Relaxed point defects in Ti3SiN (Cmcm)

Each is one defect in a periodic cell, named by the atoms that it adds and removes. Nearby atoms may have rearranged, and its site needn't be the most stable one. Unless it was free, the lattice is the bulk crystal's, which may come from another functional.

Sc in place of one N atom (N11ScSi12Ti36), relaxed in r2SCAN:
60
Lattice="-9.3687 0 0 0 -10.3686 0 4.6843 5.1843 8.0374" pbc="T T T"
N -7.804 -5.167 0.048
N -4.68 -5.185 0.024
N -1.556 -5.167 0.048
N -6.181 -0.016 0.033
N -3.179 -0.016 0.033
Ti -6.249 -6.528 0.402
Ti -3.112 -6.528 0.402
Ti 0.004 -6.53 0.43
Ti -7.69 -1.392 0.387
Ti -4.68 -1.366 0.418
Ti -1.671 -1.392 0.387
Si -4.68 -7.821 2.006
Ti -4.68 -4.693 2.042
Si 0.004 -2.564 1.979
Ti -6.231 0.521 2.041
Ti -3.13 0.522 2.041
Ti 0.004 0.491 2.003
Si -7.817 -7.815 2.05
Si -1.543 -7.815 2.05
Ti -7.817 -4.638 2.05
Ti -1.544 -4.638 2.05
Si -6.22 -2.657 2.063
Si -3.141 -2.657 2.062
Ti -6.272 -6.561 3.622
Ti -3.089 -6.561 3.622
Ti -1.572 -1.364 3.649
Ti 1.58 -1.364 3.649
Ti 0.004 -6.537 3.657
Ti -4.68 -1.329 3.659
N -4.68 -5.207 3.979
N -6.244 -0.006 4.031
N -3.116 -0.006 4.031
N 0.004 -0.025 3.988
N -1.56 -5.188 4.058
N 1.569 -5.188 4.058
Ti 0.004 -3.833 4.408
Ti -1.523 1.318 4.363
Ti 1.532 1.318 4.363
Ti -4.68 1.351 4.431
Ti -6.214 -3.856 4.492
Ti -3.146 -3.856 4.492
Ti -4.68 -6.238 5.74
Si -1.489 -2.471 6.002
Si 1.498 -2.471 6.003
Ti 0.004 -0.443 6.038
Si -2.973 2.476 6.036
Si 2.981 2.476 6.036
Si 0.004 2.6 6.041
Ti -1.571 -5.733 6.051
Ti 1.579 -5.733 6.051
Si -4.68 -2.414 6.052
Ti -3.089 -0.461 6.054
Ti 3.097 -0.461 6.054
Sc -4.68 -4.684 7.175
Ti 0.004 -3.838 7.638
Ti -4.68 1.359 7.645
Ti -2.806 -3.649 7.723
Ti 2.815 -3.649 7.724
Ti -1.537 1.353 7.737
Ti 1.545 1.353 7.737

In in place of one Ti atom (InN12Si12Ti35), relaxed in r2SCAN:
60
Lattice="-9.3687 0 0 0 -10.3686 0 4.6843 5.1843 8.0374" pbc="T T T"
N -6.257 -10.359 0.004
N -3.104 -10.359 0.003
N -7.797 -5.168 0
N -4.68 -5.18 0.039
N -1.563 -5.168 0
Ti -7.804 -1.374 0.345
Ti -1.557 -1.374 0.345
Ti -6.251 -6.537 0.411
Ti -3.11 -6.537 0.411
Ti 0.004 -6.487 0.355
Ti -4.68 -1.321 0.396
Si -4.68 -7.85 2.011
Si -7.846 -7.756 2.011
Si -1.514 -7.755 2.011
Ti -7.803 -4.651 2.011
Ti -1.558 -4.651 2.011
Ti -4.68 -4.647 2.011
Si 0.004 -2.661 2.011
Si -6.239 -2.62 2.011
Si -3.121 -2.62 2.011
In 0.004 0.396 2.011
Ti -6.31 0.554 2.011
Ti -3.05 0.554 2.011
Ti -6.251 -6.537 3.61
Ti -3.11 -6.537 3.61
Ti -4.68 -1.321 3.625
Ti 0.004 -6.487 3.667
Ti -1.557 -1.374 3.676
Ti 1.565 -1.374 3.677
N -4.68 -5.18 3.983
N -1.563 -5.168 4.022
N 1.572 -5.168 4.022
N -6.257 0.01 4.018
N -3.104 0.01 4.018
N 0.004 -0.039 4.225
Ti -6.236 -3.826 4.402
Ti -3.124 -3.826 4.402
Ti 0.004 -3.818 4.419
Ti -4.68 1.348 4.396
Ti -1.529 1.342 4.438
Ti 1.537 1.342 4.438
Ti -4.68 -5.773 5.936
Ti -1.569 -5.686 6.03
Ti 1.577 -5.686 6.03
Si -1.58 -2.565 6.046
Si 1.589 -2.565 6.046
Si -4.68 -2.516 6.013
Ti -3.107 -0.501 6.029
Ti 3.115 -0.502 6.029
Si -3.096 2.619 6.013
Si 3.104 2.62 6.013
Si 0.004 2.669 6.046
Ti 0.004 -0.589 6.123
Ti -3.147 -3.843 7.621
Ti 3.156 -3.842 7.621
Ti -4.68 1.366 7.64
Ti 0.004 -3.836 7.664
Ti -1.552 1.359 7.657
Ti 1.56 1.359 7.657
N -4.68 -5.223 7.834

In in place of one Si atom (InN12Si11Ti36), relaxed in r2SCAN:
60
Lattice="-9.3687 0 0 0 -10.3686 0 4.6843 5.1843 8.0374" pbc="T T T"
N -4.684 -5.178 0.003
Ti -7.77 -1.29 0.317
Ti -1.599 -1.29 0.317
Ti 0 -6.553 0.378
Ti -6.228 -6.545 0.376
Ti -3.14 -6.545 0.376
Ti -4.684 -1.352 0.407
Si -7.797 -7.798 2.009
Si -4.684 -7.814 2.009
Si -1.572 -7.798 2.009
Ti -7.756 -4.794 2.009
Ti -1.612 -4.794 2.009
Ti -4.684 -4.642 2.009
Si -6.295 -2.637 2.009
Si -3.074 -2.637 2.009
In 0 -2.635 2.009
Ti -6.238 0.54 2.009
Ti -3.131 0.54 2.009
Ti 0 0.549 2.009
Ti 0 -6.553 3.641
Ti -6.228 -6.545 3.643
Ti -3.14 -6.545 3.643
Ti -4.684 -1.352 3.612
Ti -1.599 -1.29 3.701
Ti 1.599 -1.29 3.701
N -4.684 -5.178 4.016
N -1.567 -5.203 4.03
N 1.567 -5.203 4.03
N -6.233 0.017 4.022
N -3.135 0.017 4.022
N 0 0.02 4.027
Ti -6.257 -3.832 4.397
Ti -3.112 -3.832 4.397
Ti -4.684 1.35 4.405
Ti -1.563 1.371 4.407
Ti 1.563 1.371 4.407
Ti 0 -3.902 4.488
Ti -4.684 -5.682 6.022
Ti -1.562 -5.723 6.031
Ti 1.562 -5.723 6.031
Si -4.684 -2.561 6.012
Si -1.551 -2.545 6.029
Si 1.551 -2.545 6.029
Ti -3.123 -0.539 6.025
Ti 0 -0.498 6.034
Ti 3.123 -0.539 6.025
Si -3.133 2.639 6.027
Si 0 2.624 6.045
Si 3.133 2.639 6.027
Ti -3.121 -3.813 7.649
Ti 3.121 -3.813 7.649
Ti -4.684 1.282 7.568
Ti 0 -3.834 7.651
Ti -1.572 1.352 7.659
Ti 1.572 1.352 7.659
N -4.684 -5.164 8.029
N -1.549 -5.167 8.034
N 1.549 -5.167 8.034
N -3.118 -0.019 8.026
N 3.118 -0.019 8.026

In in place of one N atom (InN11Si12Ti36), relaxed in r2SCAN:
60
Lattice="-9.3687 0 0 0 -10.3686 0 4.6843 5.1843 8.0374" pbc="T T T"
N -7.809 -5.184 0
N -4.684 -5.184 0
N -1.559 -5.184 0
N -6.187 0 0
N -3.182 0 0
In 0 0 0
Ti -6.238 -6.533 0.354
Ti -3.13 -6.533 0.354
Ti 0 -6.54 0.414
Ti -7.508 -1.543 0.423
Ti -1.861 -1.543 0.423
Ti -4.684 -1.36 0.422
Si -7.749 -7.763 2.017
Si -4.684 -7.804 1.994
Si -1.62 -7.763 2.017
Ti -7.813 -4.655 2.005
Ti -4.684 -4.742 1.998
Ti -1.556 -4.655 2.005
Si 0 -2.592 1.964
Ti -6.236 0.534 2.018
Ti -3.133 0.534 2.018
Si -6.156 -2.71 2.084
Si -3.212 -2.71 2.084
Ti 0 0.747 2.314
Ti 0 -6.552 3.622
Ti -6.263 -6.535 3.63
Ti -3.106 -6.535 3.63
Ti -1.582 -1.359 3.612
Ti 1.582 -1.359 3.612
Ti -4.684 -1.329 3.677
N -4.684 -5.16 3.942
N -1.556 -5.187 4.017
N 1.556 -5.187 4.017
N -6.24 0.002 4.02
N -3.128 0.002 4.02
N 0 -0.024 4.096
Ti 0 -3.856 4.36
Ti -6.267 -3.825 4.425
Ti -3.102 -3.825 4.425
Ti -4.684 1.367 4.415
Ti -1.579 1.351 4.407
Ti 1.579 1.351 4.407
Ti -4.684 -5.932 5.723
Ti -1.552 -5.718 6.019
Ti 1.552 -5.718 6.019
Si -1.472 -2.475 5.954
Si 1.472 -2.475 5.954
Ti -3.128 -0.529 6.033
Ti 3.128 -0.529 6.033
Ti 0 -0.443 6.039
Si -3.064 2.578 6.02
Si 0 2.619 6.043
Si 3.064 2.578 6.02
Si -4.684 -2.592 6.073
Ti 0 -3.824 7.616
Ti -2.824 -3.642 7.614
Ti 2.824 -3.642 7.614
Ti -4.684 1.356 7.624
Ti -1.554 1.349 7.683
Ti 1.554 1.349 7.683

Y in place of one Ti atom (N12Si12Ti35Y), relaxed in r2SCAN:
60
Lattice="-9.3687 0 0 0 -10.3686 0 4.6843 5.1843 8.0374" pbc="T T T"
N -7.806 -5.181 0.002
N -4.684 -5.157 0.026
N -1.563 -5.181 0.002
Ti -7.794 -1.375 0.323
Ti -1.575 -1.375 0.323
Ti -6.228 -6.513 0.384
Ti -3.141 -6.513 0.384
Ti 0 -6.535 0.395
Ti -4.684 -1.358 0.374
Si -4.684 -7.821 2.009
Si -7.717 -7.742 2.009
Si -1.652 -7.742 2.009
Ti -7.806 -4.664 2.009
Ti -1.563 -4.664 2.009
Ti -4.684 -4.622 2.009
Si -6.26 -2.611 2.009
Si -3.109 -2.611 2.009
Si 0 -2.62 2.009
Ti -6.226 0.499 2.009
Ti -3.143 0.499 2.009
Y 0 0.518 2.009
Ti -6.228 -6.513 3.635
Ti -3.141 -6.513 3.635
Ti 0 -6.535 3.624
Ti -4.684 -1.358 3.645
Ti -1.575 -1.375 3.695
Ti 1.575 -1.375 3.695
N -4.684 -5.157 3.993
N -1.563 -5.181 4.017
N 1.563 -5.181 4.017
N -6.241 -0.005 4.028
N -3.127 -0.005 4.028
N 0 -0.037 4.173
Ti -6.252 -3.822 4.405
Ti -3.116 -3.822 4.405
Ti 0 -3.847 4.409
Ti -4.684 1.34 4.4
Ti -1.573 1.341 4.446
Ti 1.573 1.341 4.446
Ti -4.684 -5.732 5.964
Ti -1.562 -5.714 6.017
Ti 1.562 -5.714 6.017
Si -1.557 -2.559 6.041
Si 1.557 -2.559 6.041
Si -4.684 -2.543 6.025
Ti -3.122 -0.53 6.039
Ti 3.122 -0.53 6.039
Si -3.127 2.625 6.015
Si 0 2.641 6.031
Si 3.127 2.625 6.015
Ti 0 -0.547 6.092
Ti -3.111 -3.844 7.61
Ti 3.111 -3.844 7.61
Ti -4.684 1.337 7.647
Ti 0 -3.844 7.656
Ti -1.568 1.362 7.651
Ti 1.568 1.362 7.651
N -4.684 -5.221 7.884
N -1.557 5.179 8.028
N 1.557 5.179 8.028

Y in place of one Si atom (N12Si11Ti36Y), relaxed in r2SCAN:
60
Lattice="-9.3687 0 0 0 -10.3686 0 4.6843 5.1843 8.0374" pbc="T T T"
N -6.226 -10.335 0
N -3.134 -10.334 0
N -4.68 -5.161 0.007
Ti -7.764 -1.249 0.331
Ti -1.596 -1.249 0.33
Ti -6.21 -6.555 0.365
Ti -3.15 -6.555 0.365
Ti 0.004 -6.575 0.374
Ti -4.68 -1.354 0.429
Si -7.776 -7.785 2.011
Si -4.68 -7.811 2.011
Si -1.584 -7.785 2.011
Ti -7.712 -4.888 2.011
Ti -1.649 -4.888 2.011
Ti -4.68 -4.625 2.011
Y 0.004 -2.738 2.011
Si -6.334 -2.648 2.011
Si -3.026 -2.648 2.011
Ti -6.226 0.56 2.011
Ti -3.134 0.56 2.011
Ti 0.004 0.598 2.011
Ti 0.004 -6.575 3.647
Ti -4.68 -1.354 3.593
Ti -6.21 -6.555 3.656
Ti -3.151 -6.555 3.656
Ti -1.596 -1.249 3.691
Ti 1.605 -1.249 3.691
N -4.68 -5.161 4.015
N -1.568 -5.232 4.047
N 1.576 -5.232 4.047
N -6.227 0.034 4.022
N -3.134 0.034 4.022
N 0.004 0.047 4.024
Ti -6.278 -3.818 4.376
Ti -3.082 -3.818 4.376
Ti -4.68 1.352 4.421
Ti -1.566 1.394 4.417
Ti 1.574 1.394 4.417
Ti 0.004 -3.94 4.504
Ti -1.559 -5.733 6.04
Ti 1.567 -5.733 6.04
Ti -4.68 -5.636 6.018
Si -4.68 -2.568 5.991
Si -1.534 -2.523 6.022
Si 1.542 -2.523 6.022
Ti -3.117 -0.549 6.019
Ti 0.004 -0.452 6.041
Ti 3.125 -0.549 6.019
Si -3.142 2.661 6.037
Si 3.151 2.661 6.037
Si 0.004 2.617 6.068
Ti -3.11 -3.79 7.642
Ti 0.004 -3.833 7.638
Ti 3.119 -3.791 7.642
Ti -4.68 1.245 7.556
Ti -1.594 1.366 7.683
Ti 1.603 1.366 7.683
N -4.68 -5.137 8.035
N -3.108 -0.047 8.012
N 3.117 -0.047 8.012

Y in place of one N atom (N11Si12Ti36Y), relaxed in r2SCAN:
60
Lattice="-9.3687 0 0 0 -10.3686 0 4.6843 5.1843 8.0374" pbc="T T T"
N -7.805 -5.159 0.05
N -4.68 -5.184 0.025
N -6.174 -0.019 0.034
N -3.187 -0.018 0.034
N -1.556 -5.159 0.05
Ti -6.25 -6.515 0.408
Ti -3.11 -6.515 0.409
Ti 0.004 -6.518 0.429
Ti -7.654 -1.424 0.403
Ti -4.68 -1.366 0.423
Ti -1.707 -1.423 0.403
Si -7.832 -7.824 2.044
Si -4.68 -7.824 2.001
Si -1.529 -7.824 2.044
Ti -4.68 -4.698 2.04
Si 0.004 -2.548 1.983
Ti -6.233 0.527 2.044
Ti -3.128 0.527 2.044
Ti 0.004 0.471 2.043
Ti -7.82 -4.624 2.05
Ti -1.54 -4.624 2.05
Si -6.205 -2.665 2.076
Si -3.155 -2.665 2.076
Ti -6.288 -6.559 3.598
Ti -3.072 -6.559 3.599
Ti 0.004 -6.536 3.649
Ti -1.58 -1.368 3.649
Ti 1.588 -1.368 3.649
Ti -4.68 -1.315 3.659
N -4.68 -5.203 3.966
N -6.246 -0.001 4.032
N -3.114 -0.001 4.032
N 0.004 -0.027 4.003
N -1.556 -5.186 4.056
N 1.565 -5.186 4.056
Ti 0.004 -3.834 4.41
Ti -1.52 1.32 4.358
Ti 1.528 1.32 4.358
Ti -4.68 1.358 4.44
Ti -6.221 -3.854 4.489
Ti -3.14 -3.853 4.489
Ti -4.68 -6.328 5.646
Ti -1.565 -5.736 6.047
Ti 1.573 -5.736 6.047
Si -1.478 -2.458 5.994
Si 1.487 -2.458 5.995
Si -4.68 -2.392 6.04
Ti 0.004 -0.428 6.042
Si -2.945 2.461 6.043
Si 2.953 2.461 6.042
Si 0.004 2.597 6.043
Ti -3.087 -0.45 6.056
Ti 3.095 -0.45 6.056
Y -4.68 -4.75 7.211
Ti 0.004 -3.839 7.63
Ti -4.68 1.376 7.634
Ti -2.758 -3.616 7.728
Ti 2.767 -3.616 7.728
Ti -1.533 1.357 7.751
Ti 1.541 1.358 7.751

V in place of one Ti atom (N12Si12Ti35V), relaxed in r2SCAN:
60
Lattice="-9.3687 0 0 0 -10.3686 0 4.6843 5.1843 8.0374" pbc="T T T"
N -6.25 0.001 0.004
N -3.118 0.001 0.004
N 0 0.016 0.046
Ti -6.25 -6.541 0.387
Ti -3.119 -6.541 0.387
Ti 0 -6.54 0.389
Ti -7.819 -1.338 0.416
Ti -4.684 -1.348 0.393
Ti -1.55 -1.338 0.416
Si -7.824 -7.847 2.009
Si -4.684 -7.82 2.009
Si -1.545 -7.847 2.009
Ti -7.805 -4.67 2.009
Ti -4.684 -4.673 2.009
Ti -1.563 -4.67 2.009
Si 0 -2.664 2.009
Si -6.244 -2.64 2.009
Si -3.125 -2.64 2.009
Ti -6.238 0.527 2.009
Ti -3.131 0.527 2.009
V 0 0.57 2.009
Ti -6.25 -6.541 3.632
Ti -3.119 -6.541 3.632
Ti 0 -6.54 3.629
Ti -4.684 -1.348 3.626
Ti -1.55 -1.338 3.602
Ti 1.55 -1.338 3.602
N -4.684 -5.19 4.026
N -1.56 -5.188 4.02
N 1.56 -5.188 4.02
N -6.25 0.001 4.014
N -3.118 0.001 4.014
N 0 0.016 3.973
Ti -6.245 -3.837 4.405
Ti -3.123 -3.837 4.405
Ti 0 -3.833 4.404
Ti -4.684 1.353 4.409
Ti -1.559 1.354 4.394
Ti 1.559 1.354 4.394
Ti -4.684 -5.695 6.046
Ti -1.56 -5.706 6.033
Ti 1.56 -5.706 6.033
Si -4.684 -2.553 6.029
Si -1.561 -2.546 6.021
Si 1.561 -2.546 6.021
Ti -3.124 -0.522 6.024
Ti 0 -0.511 6.01
Ti 3.124 -0.522 6.024
Si -3.123 2.638 6.035
Si 0 2.631 6.028
Si 3.123 2.638 6.035
Ti 0 -3.831 7.647
Ti -3.126 -3.831 7.662
Ti 3.126 -3.831 7.662
Ti -1.561 1.347 7.651
Ti 1.561 1.347 7.651
Ti -4.684 1.351 7.652
N -3.124 -0.004 8.036
N 0 -0.005 8.03
N 3.124 -0.004 8.036

V in place of one Si atom (N12Si11Ti36V, net moment 1.7 μB), relaxed in r2SCAN:
60
Lattice="-9.3687 0 0 0 -10.3686 0 4.6843 5.1843 8.0374" pbc="T T T"
N -6.244 -10.36 0.004
N -3.125 -10.36 0.004
N -4.684 -5.169 0.01
Ti 0 -6.574 0.354
Ti -6.235 -6.538 0.376
Ti -3.133 -6.538 0.376
Ti -4.684 -1.361 0.423
Ti -7.832 -1.307 0.38
Ti -1.537 -1.307 0.38
Si -7.799 -7.799 2.009
Si -4.684 -7.809 2.009
Si -1.569 -7.799 2.009
Ti -7.842 -4.756 2.009
Ti -1.527 -4.756 2.009
Ti -4.684 -4.621 2.009
V 0 -2.69 2.009
Si -6.358 -2.649 2.009
Si -3.011 -2.649 2.009
Ti -6.245 0.533 2.009
Ti -3.124 0.533 2.009
Ti 0 0.552 2.009
Ti -6.235 -6.538 3.642
Ti -3.133 -6.538 3.642
Ti -4.684 -1.361 3.596
Ti -1.537 -1.307 3.639
Ti 1.537 -1.307 3.639
Ti 0 -6.574 3.665
N -4.684 -5.169 4.009
N -1.562 -5.206 4.035
N 1.562 -5.206 4.035
N -6.244 0.009 4.015
N -3.125 0.009 4.015
N 0 0.033 4.033
Ti 0 -3.875 4.409
Ti -6.261 -3.836 4.402
Ti -3.108 -3.836 4.402
Ti -4.684 1.348 4.392
Ti -1.567 1.373 4.413
Ti 1.567 1.373 4.413
Ti -4.684 -5.669 6.013
Ti -1.56 -5.722 6.042
Ti 1.56 -5.722 6.042
Si -4.684 -2.557 6.003
Si -1.544 -2.542 6.027
Si 1.544 -2.542 6.027
Ti -3.124 -0.538 6.015
Ti 0 -0.485 6.043
Ti 3.124 -0.538 6.015
Si -3.141 2.642 6.03
Si 3.141 2.642 6.03
Si 0 2.627 6.053
Ti -3.117 -3.811 7.643
Ti 3.117 -3.811 7.643
Ti -4.684 1.31 7.647
Ti 0 -3.836 7.664
Ti -1.577 1.348 7.654
Ti 1.577 1.348 7.654
N -4.684 -5.152 8.023
N -3.122 -0.021 8.021
N 3.122 -0.021 8.021

V in place of one N atom (N11Si12Ti36V), relaxed in r2SCAN:
60
Lattice="-9.3687 0 0 0 -10.3686 0 4.6843 5.1843 8.0374" pbc="T T T"
N -7.798 -5.164 0.048
N -4.68 -5.19 0.016
N -1.562 -5.164 0.048
N -6.197 0.011 0.031
N -3.163 0.011 0.031
Ti -6.25 -6.53 0.419
Ti -3.111 -6.529 0.419
Ti -7.725 -1.356 0.367
Ti -4.68 -1.357 0.414
Ti -1.635 -1.356 0.367
Ti 0.004 -6.501 0.454
Ti 0.004 0.488 1.931
Si -4.68 -7.83 2.011
Ti -4.68 -4.675 2.03
Ti -7.81 -4.633 2.05
Ti -1.55 -4.633 2.05
Si -6.229 -2.641 2.05
Si -3.131 -2.641 2.05
Si 0.004 -2.572 1.973
Ti -6.233 0.513 2.046
Ti -3.127 0.513 2.046
Si -7.823 -7.81 2.067
Si -1.538 -7.81 2.067
Ti -6.27 -6.559 3.622
Ti -3.091 -6.559 3.623
Ti -1.563 -1.365 3.646
Ti 1.571 -1.364 3.646
Ti 0.004 -6.522 3.675
Ti -4.68 -1.355 3.677
N -4.68 -5.212 3.964
N -6.244 -0.018 4.038
N -3.116 -0.018 4.038
N 0.004 -0.025 3.969
N -1.564 -5.183 4.057
N 1.572 -5.183 4.057
Ti 0.004 -3.823 4.401
Ti -4.68 1.333 4.431
Ti -1.52 1.31 4.367
Ti 1.528 1.31 4.367
Ti -6.2 -3.869 4.497
Ti -3.161 -3.869 4.497
Ti -4.68 -6.198 5.788
Si -1.501 -2.487 6.007
Si 1.509 -2.486 6.007
Ti 0.004 -0.463 6.034
Si -2.974 2.484 6.03
Si 2.982 2.484 6.03
Si 0.004 2.616 6.039
Ti -1.571 -5.713 6.054
Ti 1.579 -5.713 6.054
Si -4.68 -2.475 6.103
Ti -3.097 -0.487 6.06
Ti 3.105 -0.487 6.06
V -4.68 -4.754 7.083
Ti 0.004 -3.836 7.647
Ti -4.68 1.355 7.64
Ti -2.865 -3.648 7.748
Ti 2.874 -3.648 7.748
Ti -1.535 1.355 7.723
Ti 1.544 1.354 7.723
